Relaxed point defects in TaNb5C4 (C2/m)

Each is one defect in a periodic cell, named by the atoms that it adds and removes. Nearby atoms may have rearranged, and its site needn't be the most stable one. Unless it was free, the lattice is the bulk crystal's, which may come from another functional.

One C vacancy (C23Nb30Ta6), relaxed in r2SCAN:
59
Lattice="2.9994 0 -12.1751 8.3487 -4.6918 -6.0845 -16.6973 0 12.169" pbc="T T T"
Nb 8.059 -3.13 -14.173
Nb 5.504 -1.573 -13.109
Ta 2.99 -3.079 -12.109
C 5.152 -3.135 -11.653
C 2.665 -1.57 -10.653
Nb 2.251 0 -9.151
Nb 2.246 -3.136 -9.123
Nb -0.29 -1.562 -8.088
C 1.838 -1.56 -7.616
Nb -2.845 -3.119 -7.025
Nb -2.799 0 -7.045
C -0.654 -3.127 -6.617
C -0.667 0 -6.608
Ta 1.499 -3.132 -6.088
Ta 1.488 0 -6.08
Ta -5.358 -1.613 -6.025
C 3.646 -3.127 -5.566
C -3.197 -1.557 -5.568
Nb 5.828 -3.129 -5.143
Nb -1.013 -1.572 -5.137
C -5.684 -3.122 -4.569
C -5.689 0 -4.562
C 1.16 -1.572 -4.541
Nb -3.54 -3.134 -4.084
Nb -3.565 0 -4.111
Nb 0.751 -3.101 -3.06
Nb -6.103 -1.556 -3.039
Nb -1.786 -1.576 -1.986
Nb -8.657 0 -2.001
C -6.51 -3.132 -1.532
C 0.346 -1.59 -1.531
C -6.517 0 -1.532
Nb -4.339 -3.137 -0.951
Nb -4.34 0 -0.945
C -2.139 -3.133 -0.537
C -9.002 -1.565 -0.532
C -2.151 0 -0.525
Ta -6.849 -1.559 -0.004
Ta 0.005 0 -0.018
C -4.703 -1.565 0.519
C -11.543 0 0.522
Nb -9.362 -3.12 0.948
Nb -2.521 -1.563 0.941
Nb -9.343 0 0.94
C -7.189 -3.12 1.543
C -7.19 0 1.549
Nb -5.051 -3.13 1.988
Nb -11.889 -1.558 2.001
Nb -5.067 0 1.997
Nb -7.598 -1.591 3.025
Nb -10.143 0 4.039
Nb -10.135 -3.115 4.099
C -8.003 -3.101 4.554
Nb -12.688 -1.555 5.134
C -10.488 -1.559 5.548
C -13.047 0 6.605
Nb -10.836 0 7
Nb -13.4 -1.562 8.072
Nb -15.95 0 9.144
